Relaxed structures from a DFT study of interstitial P in HfZrO4 (P-1)

They can include metastable forms and reference structures, such as a clean host or a free molecule. Learned potentials proposed many of the starting structures, and made any amorphous part.

A periodic cell (Hf24O96PZr24, charge -3), relaxed in r2SCAN:
145
Lattice="4.2063 -10.4216 -5.2528 -4.2767 -10.3946 5.2606 -6.9153 -0.0147 -10.4522" pbc="T T T"
Zr -3.548 -10.668 -14.172
O -2.585 -9.015 -12.951
O -4.32 -6.095 -12.25
O -4.303 -11.3 -12.233
Zr -0.963 -10.218 -12.037
Hf -3.143 -12.854 -11.537
Hf -3.143 -7.592 -11.538
O -4.862 -8.677 -11.256
O -4.862 -13.895 -11.242
O -6.7 -11.705 -10.554
O -1.577 -11.702 -10.591
O -6.681 -6.52 -10.589
O -6.667 -1.327 -10.563
O -2.064 -9.144 -10.356
O -4.361 -16.544 -10.249
O -3.897 -12.149 -9.653
O -3.88 -6.963 -9.633
Hf -5.737 -18.387 -9.387
Hf -0.456 -8.055 -9.38
Hf -5.574 -2.849 -9.359
Hf -5.618 -13.235 -9.325
Hf -5.611 -8.044 -9.338
Zr -2.688 -10.648 -8.957
Zr -7.789 -5.495 -8.98
Zr -2.811 -15.897 -8.925
Zr -7.873 -15.84 -8.915
Zr -7.836 -10.622 -8.911
Zr -2.679 -5.452 -8.931
O 0.715 -9.559 -8.651
O -4.42 -9.549 -8.672
O -4.414 -4.362 -8.663
O -4.411 -14.616 -8.515
O -1.096 -11.772 -7.983
O -6.182 -6.553 -7.966
O -1.093 -6.576 -7.966
O -6.291 -16.918 -7.939
O -6.251 -11.761 -7.946
O -6.288 -1.489 -7.894
O -6.776 -14.248 -7.679
O -1.594 -14.242 -7.727
O -1.592 -9.068 -7.742
O -6.745 -9.047 -7.724
O -6.738 -3.929 -7.704
O -8.613 -6.37 -7.336
O -8.549 -11.275 -6.974
O -3.379 -11.295 -7.024
O 1.711 -11.317 -7.039
O -3.381 -6.076 -7.009
O -3.337 -16.296 -6.834
Zr -5.131 -10.211 -6.757
Zr -0.028 -10.222 -6.755
Zr -5.153 -15.361 -6.684
Zr -5.147 -5.011 -6.733
Hf -2.302 -18.036 -6.368
Hf -7.386 -12.796 -6.272
Hf -2.245 -12.822 -6.306
Hf -2.233 -7.611 -6.312
Hf -7.42 -7.578 -6.171
O 1.147 -8.691 -6.052
O -3.941 -3.452 -6.054
O -3.997 -19.154 -5.955
O -9.11 -13.885 -6.009
O -3.995 -13.811 -5.986
O -9.137 -8.657 -5.982
O -3.907 -8.681 -6.048
O -5.829 -16.908 -5.313
O -5.819 -11.722 -5.33
O -0.666 -11.724 -5.348
O -5.772 -6.493 -5.349
O -0.659 -6.493 -5.347
O -6.129 -9.245 -5.213
O -6.29 -14.358 -5.073
O -1.15 -14.353 -5.09
O -1.135 -9.157 -5.126
O -6.246 -3.933 -5.097
O -1.124 -3.926 -5.131
O -3.016 -17.389 -4.395
O -8.111 -12.226 -4.373
O -2.991 -12.162 -4.401
O 2.146 -12.169 -4.421
O -2.984 -6.95 -4.422
O 2.105 -6.958 -4.425
O -2.973 -1.73 -4.439
Hf 0.448 -13.293 -4.102
Hf -4.743 -13.192 -4.108
Hf 0.427 -8.051 -4.143
Hf -4.721 -8.032 -4.112
Hf -4.691 -2.833 -4.135
Zr -1.821 -15.861 -3.702
Zr -1.778 -10.665 -3.711
Zr -7.043 -10.542 -3.688
Zr -1.798 -5.437 -3.724
O -9.168 -9.98 -3.58
O 1.643 -14.753 -3.387
O -3.555 -14.731 -3.413
O 1.603 -9.569 -3.449
O -3.444 -9.543 -3.446
P -7.615 -7.981 -3.444
O -3.492 -4.3 -3.427
O -0.258 -17.009 -2.735
O -5.377 -11.762 -2.7
O -0.174 -11.815 -2.722
O -0.208 -6.575 -2.745
O -5.215 -6.505 -2.7
O -0.755 -19.488 -2.494
O -5.868 -14.253 -2.467
O -0.687 -9.08 -2.503
O -0.697 -3.849 -2.507
O -0.669 -14.328 -2.448
O -5.58 -9.1 -2.401
O -2.58 -16.507 -1.797
O -2.469 -11.356 -1.804
O -7.668 -11.213 -1.762
O -2.503 -6.084 -1.826
Zr -4.282 -15.383 -1.502
Zr -4.178 -10.236 -1.483
Zr 0.894 -10.202 -1.516
Zr -4.269 -5.009 -1.514
Zr 0.879 -4.979 -1.528
Zr 1.049 -15.539 -1.432
Hf -1.423 -18.024 -1.105
Hf -1.296 -12.86 -1.075
Hf -6.506 -12.765 -1.08
Hf -1.345 -7.6 -1.115
Hf -1.335 -2.403 -1.072
O -3.051 -13.897 -0.774
O -3.014 -8.722 -0.78
O -3.021 -3.502 -0.76
O 0.049 -16.926 -0.124
O -4.918 -11.707 -0.085
O -4.902 -6.496 -0.09
O -0.382 -19.577 0.086
O -0.256 -9.135 0.119
O -0.224 -3.933 0.097
O -0.239 -14.348 0.181
O -5.363 -9.139 0.166
O -2.137 -6.909 0.682
O -2.106 -12.146 0.83
Hf -3.832 -13.213 1.104
Hf -3.82 -8.013 1.094
Zr -6.044 -10.622 1.548
O -2.677 -14.726 1.823
O -2.645 -9.513 1.839
O -4.461 -11.757 2.53
Zr -3.382 -10.176 3.766

A periodic cell (Hf12O48PZr12, charge -3), relaxed in r2SCAN:
73
Lattice="-6.0065 5.1987 -5.2178 -6.0416 -5.2094 -5.2139 -3.3502 0.0228 10.493" pbc="T T T"
O -8.421 -0.704 -6.83
Zr -10.231 0.254 -6.705
Hf -7.354 -2.452 -6.298
O -9.107 1.844 -6.034
O -10.882 -1.285 -5.335
O -6.347 1.267 -5.193
O -11.341 1.306 -5.09
O -6.198 -3.942 -5.033
O -8.08 -1.738 -4.361
O -8.11 3.51 -4.435
Hf -9.803 -2.827 -4.078
Hf -9.783 2.414 -4.122
Zr -12.007 -0.248 -3.746
Zr -6.832 -0.221 -3.722
O -8.623 0.887 -3.434
O -5.387 -1.45 -2.663
O -10.407 -1.329 -2.681
O -5.327 3.903 -2.747
O -10.922 1.355 -2.47
O -5.905 1.416 -2.506
O -5.844 -3.872 -2.445
O -12.795 -1.079 -2.056
O -2.537 -0.837 -1.876
O -7.624 -0.857 -1.762
O -7.631 4.305 -1.815
Zr -4.207 0.318 -1.657
Zr -9.349 0.21 -1.492
Zr -14.315 0.134 -1.417
Hf -6.453 2.837 -1.089
Hf -6.451 -2.369 -1.044
O -8.161 1.733 -0.799
O -8.13 -3.474 -0.74
O -2.941 1.589 -0.57
O -10.022 -1.327 -0.051
O -4.892 -1.197 -0.124
O -10.461 1.224 0.141
O -5.363 1.341 0.109
O -12.726 -1.046 0.337
O -7.234 3.512 0.722
O -7.195 -1.718 0.862
Hf -8.945 2.386 1.1
Hf -8.919 -2.831 1.187
Zr -6.004 -0.178 1.519
Zr -0.886 -0.197 1.511
Zr -11.221 -0.322 1.599
O -7.624 -4.297 1.821
O -7.718 0.922 1.83
O -2.572 0.93 1.9
O -12.844 0.967 1.956
O -4.426 -1.332 2.486
O -9.578 3.856 2.481
O -9.435 -1.284 2.558
O -10.045 1.376 2.735
O -4.919 1.384 2.74
O -9.737 -3.886 2.898
O -6.693 -0.833 3.488
Zr -3.317 0.231 3.733
Zr -8.478 0.219 3.762
Hf -10.712 2.845 4.103
Hf -5.549 -2.389 4.158
Hf -5.578 2.86 4.229
O -7.293 1.803 4.419
O -7.236 -3.481 4.474
O -3.987 -1.315 5.084
O -9.23 3.926 5.094
O -9.117 -1.306 5.154
O -4.336 1.204 5.283
O -6.253 -1.829 6.057
Hf -8.089 2.453 6.264
Hf -8.025 -2.8 6.386
Zr -5.214 -0.174 6.727
O -7.469 0.373 6.688
P -5.904 2.265 7.235

A periodic cell (Hf24O96PZr24, charge -3), relaxed in r2SCAN:
145
Lattice="4.2063 -10.4216 -5.2528 -4.2767 -10.3946 5.2606 -6.9153 -0.0147 -10.4522" pbc="T T T"
Zr -3.625 -10.652 -14.172
O -2.041 -11.73 -13.196
O -2.525 -9.058 -12.934
O -4.346 -11.3 -12.243
O -4.301 -6.086 -12.229
Zr -0.904 -10.17 -11.939
Hf -3.171 -12.797 -11.528
Hf -3.136 -7.607 -11.529
O -4.89 -13.882 -11.251
O -4.861 -8.696 -11.268
O -4.889 -3.472 -11.224
O -6.707 -11.727 -10.583
O -1.582 -11.719 -10.569
O -6.695 -6.535 -10.557
O -6.817 -1.344 -10.576
O -6.728 -16.912 -10.548
O -2.093 -14.35 -10.349
O -2.042 -9.168 -10.328
O -3.923 -17.356 -9.645
O -3.909 -12.169 -9.627
O -3.861 -7.036 -9.628
Hf -5.598 -8.056 -9.357
Hf -0.496 -8.001 -9.361
Hf -5.709 -2.791 -9.375
Hf -5.647 -18.44 -9.32
Hf -5.638 -13.252 -9.332
Zr -2.717 -15.856 -8.951
Zr -7.814 -10.703 -8.975
Zr -7.863 -15.827 -8.905
Zr -2.706 -10.657 -8.926
Zr -7.786 -5.46 -8.911
Zr -2.801 -5.345 -8.942
O -4.918 -4.795 -8.827
O -4.448 -14.756 -8.667
O -4.446 -9.57 -8.66
O 0.695 -9.541 -8.665
O -6.213 -11.761 -7.959
O -1.121 -11.781 -7.963
O -1.127 -6.57 -7.953
O -6.279 -16.966 -7.94
O -6.316 -6.704 -7.89
O -6.772 -14.254 -7.715
O -1.617 -14.276 -7.736
O -6.776 -9.149 -7.688
O -1.62 -9.062 -7.725
O -6.817 -3.798 -7.692
O -8.66 -11.618 -7.359
O 1.665 -11.325 -7.053
O -3.405 -16.502 -7.017
O -3.406 -11.279 -7.005
O -8.534 -6.08 -6.971
O -3.415 -6.018 -7.015
Zr -5.157 -15.419 -6.75
Zr -0.032 -10.192 -6.76
Zr -5.198 -5.007 -6.769
Zr -5.171 -10.215 -6.726
Hf -2.273 -18.027 -6.296
Hf -2.259 -12.816 -6.309
Hf -7.378 -7.642 -6.278
Hf -2.254 -7.576 -6.334
Hf -7.451 -12.78 -6.171
O -3.968 -8.653 -6.052
O -4.021 -19.017 -5.976
O -3.933 -13.886 -6.046
O -9.102 -8.671 -5.983
O 1.2 -8.71 -6.028
O -3.958 -3.541 -5.962
O -5.846 -16.93 -5.326
O -5.793 -11.699 -5.349
O -0.685 -11.697 -5.343
O -5.811 -6.485 -5.333
O -0.663 -6.515 -5.339
O -6.152 -14.452 -5.203
O -1.163 -14.361 -5.12
O -6.267 -9.134 -5.089
O -1.152 -9.128 -5.129
O -1.111 -3.95 -5.09
O -8.575 -11.287 -5.032
O -3.02 -17.366 -4.393
O -3.012 -12.155 -4.423
O 2.078 -12.163 -4.42
O 2.144 -6.958 -4.424
O -2.998 -6.931 -4.436
O -2.976 -1.777 -4.403
Hf 0.418 -8.022 -4.152
Hf 0.4 -13.26 -4.139
Hf -4.75 -13.235 -4.11
Hf -4.713 -8.034 -4.128
Hf -4.689 -2.839 -4.122
Zr -1.806 -15.871 -3.704
Zr -7.044 -10.672 -3.673
Zr -1.824 -10.644 -3.723
Zr -1.79 -5.431 -3.705
O 1.576 -14.775 -3.441
O -3.471 -14.746 -3.44
P -7.652 -13.17 -3.448
O -3.516 -9.501 -3.423
O 1.572 -9.538 -3.431
O -3.514 -4.339 -3.392
O -8.645 -9.397 -3.256
O -0.199 -17.022 -2.717
O -0.233 -11.78 -2.741
O -5.246 -11.708 -2.699
O -5.328 -6.553 -2.728
O -0.209 -6.568 -2.726
O -0.713 -14.287 -2.5
O -0.725 -9.055 -2.503
O -5.823 -9.022 -2.467
O -0.712 -3.88 -2.492
O -5.613 -14.301 -2.399
O -2.497 -16.563 -1.798
O -2.537 -11.298 -1.837
O -2.528 -6.11 -1.783
O -7.57 -11.074 -1.579
Zr -4.21 -15.439 -1.48
Zr 0.866 -15.409 -1.51
Zr -4.295 -10.215 -1.51
Zr 0.85 -10.184 -1.523
Zr -4.263 -5.008 -1.498
Zr 0.869 -4.987 -1.487
Hf -1.321 -18.068 -1.072
Hf -6.54 -12.814 -1.116
Hf -1.374 -12.803 -1.115
Hf -1.363 -7.61 -1.066
Hf -1.38 -2.415 -1.109
O -3.039 -13.932 -0.776
O -3.084 -3.482 -0.79
O -3.041 -8.72 -0.744
O -4.934 -11.703 -0.09
O -4.901 -6.507 -0.089
O -0.284 -14.34 0.126
O -0.249 -9.14 0.102
O -0.341 -3.974 0.087
O -0.264 -19.561 0.188
O -5.383 -9.139 0.169
O -2.175 -12.098 0.664
O -2.091 -6.955 0.838
Hf -3.843 -13.215 1.096
Hf -3.786 -8.086 1.163
Zr -6.053 -10.645 1.558
O -2.668 -14.713 1.848
O -2.585 -9.536 1.887
O -4.497 -11.795 2.523
O -4.909 -9.111 2.808
Zr -3.161 -10.337 3.836

A periodic cell (Hf12O48PZr12, charge -1), relaxed in r2SCAN:
73
Lattice="-6.0065 5.1987 -5.2178 -6.0416 -5.2094 -5.2139 -3.3502 0.0228 10.493" pbc="T T T"
O -8.366 -0.598 -6.755
Zr -10.229 0.238 -6.685
Hf -7.397 -2.357 -6.311
Hf -7.352 2.828 -6.309
O -9.113 1.851 -6.022
O -10.894 -1.29 -5.301
O -6.261 -3.948 -5.12
O -6.275 1.25 -5.116
O -11.376 1.272 -5.079
O -8.091 -1.801 -4.365
O -8.067 3.442 -4.38
Hf -9.833 -2.842 -4.112
Hf -9.796 2.388 -4.113
Zr -6.899 -0.267 -3.696
Zr -12.044 -0.226 -3.674
O -8.643 0.845 -3.441
O -5.374 -1.455 -2.667
O -10.448 -1.36 -2.7
O -5.269 3.832 -2.707
O -5.844 -3.899 -2.483
O -10.939 1.34 -2.458
O -5.851 1.355 -2.483
O -12.79 -0.936 -1.827
O -7.621 -0.868 -1.768
O -2.472 -0.83 -1.786
O -7.577 4.308 -1.788
Zr -14.489 0.215 -1.493
Zr -9.339 0.22 -1.492
Zr -4.252 0.166 -1.525
Hf -6.416 2.809 -1.068
Hf -6.478 -2.412 -1.05
O -8.173 -3.464 -0.805
O -8.142 1.735 -0.783
O -3.066 1.727 -0.807
O -9.99 -1.264 -0.113
O -4.898 -1.276 -0.081
O -5.376 1.271 0.128
O -10.443 1.261 0.165
O -12.564 -1.33 0.71
O -7.233 -1.729 0.837
O -7.191 3.487 0.802
Hf -9.001 -2.796 1.095
Hf -8.894 2.416 1.113
Zr -6.033 -0.223 1.546
Zr -0.858 -0.223 1.514
P -11.724 -2.522 1.706
Zr -11.05 -0.114 1.684
O -7.76 -4.298 1.835
O -2.61 0.842 1.774
O -12.835 0.948 1.947
O -7.716 0.912 1.867
O -4.428 -1.365 2.506
O -9.572 3.881 2.5
O -9.368 -1.276 2.618
O -4.917 1.372 2.722
O -10.083 -3.864 2.767
O -9.998 1.421 2.787
O -6.676 -0.846 3.52
Zr -3.31 0.168 3.682
Zr -8.429 0.216 3.801
Hf -5.562 -2.423 4.172
Hf -5.518 2.815 4.173
O -7.277 -3.502 4.477
O -7.232 1.777 4.513
O -3.989 -1.355 5.111
O -9.139 3.913 5.143
O -9.107 -1.286 5.206
O -4.335 1.093 5.223
O -6.269 -1.847 6.088
Hf -8.054 -2.835 6.374
Hf -8.089 2.356 6.368
Zr -5.195 -0.241 6.713
O -7.174 0.469 6.932

A periodic cell (Hf12O48PZr12, charge -1), relaxed in r2SCAN:
73
Lattice="-6.0065 5.1987 -5.2178 -6.0416 -5.2094 -5.2139 -3.3502 0.0228 10.493" pbc="T T T"
O -8.539 -0.855 -6.999
Zr -10.298 0.209 -6.681
Hf -7.381 -2.358 -6.297
Hf -7.396 2.751 -6.29
O -9.1 1.723 -5.98
O -10.88 -1.298 -5.301
O -6.219 -3.942 -5.118
O -6.291 1.238 -5.077
O -11.419 1.27 -5.051
O -8.105 -1.727 -4.382
O -8.111 3.461 -4.384
Hf -9.847 -2.768 -4.09
Hf -9.823 2.403 -4.103
Zr -6.937 -0.216 -3.643
Zr -12.138 -0.192 -3.48
O -8.646 0.872 -3.384
O -5.333 -1.357 -2.677
O -5.3 3.873 -2.724
O -10.467 -1.317 -2.642
O -5.848 -3.837 -2.471
O -5.828 1.368 -2.457
O -10.849 1.549 -2.486
O -7.608 4.347 -1.822
O -7.644 -0.859 -1.726
O -2.503 -0.858 -1.729
Zr -14.751 0.075 -1.548
Zr -9.402 0.247 -1.447
Zr -4.233 0.236 -1.45
Hf -6.442 2.861 -1.061
Hf -6.466 -2.385 -1.026
P -12.548 0.223 -0.867
O -8.182 -3.421 -0.755
O -8.132 1.742 -0.757
O -3.041 1.759 -0.765
O -4.903 -1.272 -0.067
O -9.988 -1.286 -0.035
O -5.361 1.3 0.164
O -10.396 1.398 0.214
O -7.223 3.583 0.707
O -7.206 -1.74 0.885
O -12.294 -1.907 0.989
Hf -8.97 -2.767 1.152
Hf -8.832 2.422 1.158
Zr -11.213 -0.197 1.525
Zr -0.892 -0.217 1.502
Zr -6.017 -0.197 1.557
O -7.897 -4.359 1.842
O -2.587 0.93 1.806
O -7.718 0.912 1.877
O -12.873 0.973 1.913
O -4.385 -1.238 2.514
O -9.69 3.823 2.504
O -9.564 -1.327 2.568
O -10.195 -3.773 2.758
O -10.039 1.348 2.817
O -4.897 1.385 2.767
O -7.055 3.632 3.174
O -6.712 -0.844 3.459
Zr -3.288 0.284 3.73
Zr -8.488 0.217 3.781
Hf -5.432 -2.214 4.175
Hf -5.576 2.748 4.216
O -7.14 -3.315 4.481
O -7.227 1.553 4.631
O -9.127 -1.284 5.185
O -3.949 -1.185 5.151
O -9.185 3.85 5.17
O -4.453 1.29 5.373
O -6.333 -1.655 6.085
Hf -8.054 -2.759 6.396
Hf -8.046 2.368 6.395
Zr -5.189 -0.159 6.778
O -6.917 0.854 7.154

A periodic cell (Hf12O48PZr12, charge -1), relaxed in r2SCAN:
73
Lattice="-6.0065 5.1987 -5.2178 -6.0416 -5.2094 -5.2139 -3.3502 0.0228 10.493" pbc="T T T"
O -8.574 -0.893 -7.011
Zr -10.272 0.207 -6.691
Hf -7.531 -2.47 -6.343
Hf -7.311 2.771 -6.29
O -9.075 1.737 -6.015
O -10.929 -1.304 -5.3
O -6.332 -4.044 -5.072
O -11.383 1.278 -5.069
O -6.304 1.269 -5.108
O -8.189 -1.742 -4.401
O -8.12 3.448 -4.406
Hf -4.865 -2.986 -4.105
Hf -9.818 2.385 -4.118
Hf -9.853 -2.87 -4.045
Zr -6.899 -0.264 -3.734
Zr -12.05 -0.238 -3.685
O -8.637 0.871 -3.413
O -5.415 -1.516 -2.685
O -10.462 -1.366 -2.675
O -5.348 3.83 -2.686
O -5.799 1.322 -2.502
O -10.945 1.351 -2.455
O -5.898 -3.942 -2.439
O -12.737 -0.868 -1.808
O -7.645 -0.889 -1.792
O -2.444 -0.873 -1.812
O -7.665 4.263 -1.733
Zr -4.167 0.223 -1.641
Zr -9.342 0.212 -1.495
Zr -14.442 0.173 -1.408
Hf -6.461 -2.389 -1.053
Hf -6.443 2.774 -1.043
O -8.159 -3.474 -0.738
O -8.173 1.714 -0.745
O -3.009 1.536 -0.538
O -4.874 -1.265 -0.1
O -10.008 -1.235 -0.073
O -10.506 1.312 0.17
O -5.406 1.297 0.157
O -12.419 -1.526 0.733
O -7.209 -1.688 0.795
O -7.216 3.468 0.832
Hf -8.881 -2.758 1.153
Hf -8.913 2.369 1.164
Zr -5.996 -0.217 1.538
Zr -0.948 -0.279 1.566
Zr -11.157 -0.184 1.565
O -7.737 -4.31 1.835
O -12.929 0.882 1.904
O -7.736 0.882 1.879
O -2.622 0.879 1.942
O -4.433 -1.36 2.546
O -9.619 -1.326 2.508
O -9.461 3.818 2.596
O -4.953 1.329 2.813
O -10.08 1.36 2.78
O -9.918 -3.822 2.852
O -6.799 -1.027 3.372
Zr -8.451 0.171 3.803
Zr -3.342 0.228 3.806
Hf -5.564 -2.425 4.164
Hf -5.554 2.858 4.187
O -7.322 1.881 4.443
O -7.275 -3.537 4.519
O -9.299 -1.426 5.098
O -4.076 -1.257 5.201
O -9.129 3.912 5.207
O -4.397 1.392 5.412
P -7.098 -0.236 6.018
O -6.485 -1.844 6.122
Hf -7.981 2.456 6.398
Zr -4.939 -0.032 6.914
O -6.441 1.693 7.55

A periodic cell (Hf12O48PZr12, charge +1), relaxed in r2SCAN:
73
Lattice="-6.0065 5.1987 -5.2178 -6.0416 -5.2094 -5.2139 -3.3502 0.0228 10.493" pbc="T T T"
O -8.527 -0.866 -7.02
Zr -10.284 0.196 -6.756
Hf -7.382 -2.384 -6.328
O -8.974 1.665 -5.972
O -10.923 -1.26 -5.322
O -6.337 -3.959 -5.141
O -11.356 1.308 -5.113
O -6.179 1.262 -5.082
O -8.056 3.465 -4.462
O -8.122 -1.735 -4.422
Hf -9.828 -2.803 -4.114
Hf -4.867 -2.811 -4.148
Hf -9.797 2.418 -4.135
Zr -12.03 -0.188 -3.684
Zr -6.979 -0.19 -3.711
O -8.659 0.93 -3.374
O -10.455 -1.33 -2.711
O -5.471 -1.263 -2.749
O -5.306 3.857 -2.707
O -5.883 -3.837 -2.507
O -10.967 1.381 -2.461
O -5.838 1.408 -2.486
O -2.632 -0.932 -1.842
O -7.679 -0.846 -1.765
O -7.622 4.339 -1.791
O -12.73 -0.824 -1.736
Zr -14.453 0.252 -1.45
Zr -9.367 0.253 -1.468
Zr -4.341 0.304 -1.512
Hf -6.474 -2.356 -1.09
Hf -6.472 2.851 -1.055
O -8.171 -3.439 -0.79
O -3.061 1.74 -0.823
O -8.186 1.776 -0.749
O -10.003 -1.237 -0.077
O -4.872 -1.247 -0.132
O -5.375 1.312 0.132
O -10.504 1.329 0.196
O -7.173 -1.721 0.83
O -7.196 3.503 0.848
O -12.267 -1.786 0.871
Hf -8.884 -2.761 1.111
Hf -8.883 2.392 1.159
Zr -5.977 -0.203 1.542
Zr -0.896 -0.232 1.504
Zr -11.129 -0.219 1.562
O -12.953 0.726 1.712
O -7.764 -4.298 1.837
O -7.67 0.886 1.825
O -2.625 0.881 1.787
O -9.542 -1.374 2.547
O -4.387 -1.348 2.515
O -9.531 3.892 2.568
O -4.904 1.381 2.749
O -10.082 -3.842 2.764
O -9.871 1.275 2.804
O -6.661 -0.867 3.486
Zr -3.323 0.249 3.712
Zr -8.382 0.19 3.769
Hf -5.532 -2.4 4.162
Hf -10.496 2.73 4.228
Hf -5.537 2.852 4.154
O -7.315 -3.377 4.477
O -7.25 1.775 4.451
O -9.165 -1.275 5.145
O -4.025 -1.229 5.168
O -9.03 3.952 5.176
O -4.425 1.339 5.347
O -6.34 -1.681 6.16
Hf -7.969 2.43 6.37
Zr -5.014 -0.048 6.753
O -6.832 0.895 7.07
P -6.319 -2.383 7.816

A periodic cell (Hf12O48PZr12, charge +5), relaxed in r2SCAN:
73
Lattice="-6.0065 5.1987 -5.2178 -6.0416 -5.2094 -5.2139 -3.3502 0.0228 10.493" pbc="T T T"
O -8.56 -0.885 -7.013
Zr -10.252 0.156 -6.782
Hf -7.368 -2.395 -6.305
Hf -7.39 2.782 -6.295
O -9.258 1.743 -5.917
O -10.837 -1.364 -5.228
O -11.943 0.876 -5.247
O -6.285 -3.942 -5.131
O -6.325 1.282 -5.117
O -8.073 -1.795 -4.38
O -8.043 3.446 -4.256
Hf -9.778 -2.863 -4.155
Hf -9.698 2.474 -4.054
Zr -6.933 -0.22 -3.73
Zr -11.679 -0.327 -3.386
O -8.697 0.833 -3.369
O -5.339 -1.334 -2.733
O -5.432 3.866 -2.677
O -10.299 -1.452 -2.551
O -5.874 -3.798 -2.529
O -10.953 1.357 -2.487
O -5.827 1.351 -2.509
O -12.792 -0.909 -1.826
O -2.521 -0.912 -1.79
O -7.616 -0.853 -1.737
Zr -14.573 0.164 -1.464
Zr -4.221 0.193 -1.531
Zr -9.263 0.282 -1.396
O -7.563 4.617 -1.449
Hf -6.429 -2.302 -1.147
Hf -6.332 2.729 -1.072
O -3.016 1.692 -0.79
O -8.141 1.889 -0.763
O -8.202 -3.677 -0.728
O -4.943 -1.375 -0.085
P -7.439 -4.962 -0.038
O -10.059 -1.239 -0.027
O -5.39 1.25 0.082
O -10.489 1.337 0.141
O -7.231 3.914 0.673
O -7.304 -1.783 0.776
O -12.423 -1.688 0.857
Hf -9.03 2.445 1.121
Hf -9.086 -2.677 1.152
O -7.874 -4.442 1.458
Zr -6.173 -0.229 1.481
Zr -0.875 -0.098 1.508
Zr -11.211 -0.162 1.557
O -12.941 0.897 1.849
O -7.813 0.975 1.782
O -2.688 0.796 1.851
O -4.526 -1.337 2.506
O -9.572 3.875 2.535
O -9.624 -1.293 2.554
O -10.016 -3.822 2.747
O -5.087 1.4 2.678
O -10.134 1.409 2.76
O -6.796 -0.837 3.418
Zr -3.721 0.225 3.591
Zr -8.526 0.262 3.75
Hf -5.681 -2.377 4.169
Hf -5.631 2.804 4.254
O -7.342 -3.488 4.364
O -7.343 1.76 4.487
O -9.149 -1.253 5.143
O -4.051 -1.209 5.121
O -9.182 3.954 5.149
O -4.537 1.336 5.328
O -6.353 -1.728 6.038
Hf -8.079 -2.766 6.325
Hf -8.081 2.401 6.357
Zr -5.183 -0.191 6.776
O -6.869 0.918 7.082

A periodic cell (Hf12O48PZr12, charge -2, atomic moments summing to 0.7 μB), relaxed in r2SCAN:
73
Lattice="-6.0065 5.1987 -5.2178 -6.0416 -5.2094 -5.2139 -3.3502 0.0228 10.493" pbc="T T T"
O -8.58 -0.906 -7.046
Zr -10.286 0.211 -6.733
Hf -7.463 -2.428 -6.329
Hf -7.353 2.812 -6.339
O -9.117 1.78 -6.068
O -10.943 -1.275 -5.324
O -6.404 1.354 -5.162
O -6.261 -3.917 -5.079
O -11.396 1.292 -5.079
O -8.183 -1.705 -4.407
O -8.122 3.495 -4.424
Hf -9.856 -2.83 -4.098
Hf -9.815 2.417 -4.132
Zr -12.067 -0.2 -3.694
Zr -6.885 -0.212 -3.716
O -8.648 0.894 -3.436
O -10.486 -1.341 -2.704
O -5.357 3.835 -2.726
O -5.473 -1.526 -2.632
O -10.954 1.387 -2.482
O -5.892 1.37 -2.476
O -5.878 -3.924 -2.443
O -7.663 -0.863 -1.765
O -12.725 -0.751 -1.775
O -2.486 -0.816 -1.797
O -7.645 4.334 -1.76
Zr -4.234 0.241 -1.616
Zr -9.358 0.226 -1.518
Zr -14.488 0.246 -1.447
Hf -6.472 2.817 -1.069
Hf -6.488 -2.406 -1.048
O -8.214 -3.453 -0.768
O -8.193 1.768 -0.788
O -3.035 1.638 -0.636
O -10.021 -1.282 -0.099
O -4.91 -1.253 -0.094
O -10.45 1.226 0.102
O -5.411 1.302 0.128
O -12.414 -1.588 0.711
O -7.229 -1.734 0.843
O -7.207 3.456 0.86
Hf -8.956 -2.781 1.121
Hf -8.942 2.381 1.132
Zr -11.167 -0.207 1.535
Zr -6.025 -0.211 1.526
Zr -0.903 -0.195 1.528
O -7.788 -4.319 1.794
O -12.966 0.815 1.831
O -7.779 0.852 1.806
O -2.619 0.915 1.869
O -9.615 -1.341 2.502
O -4.423 -1.328 2.515
O -9.499 3.831 2.573
O -10.099 1.36 2.737
O -4.96 1.367 2.748
O -10.007 -3.841 2.798
O -6.736 -0.884 3.451
Zr -3.362 0.245 3.738
Zr -8.465 0.245 3.778
Hf -5.585 2.877 4.129
Hf -5.55 -2.39 4.19
O -7.407 1.988 4.259
O -7.321 -3.385 4.431
O -9.312 -1.313 5.08
O -3.964 -1.237 5.141
O -9.161 3.992 5.158
O -4.493 1.337 5.357
O -6.032 -2.103 6.189
P -7.4 -0.02 6.215
Hf -8.058 2.462 6.296
Hf -8.002 -2.789 6.358
Zr -5.056 -0.152 6.814
O -6.539 1.563 7.408
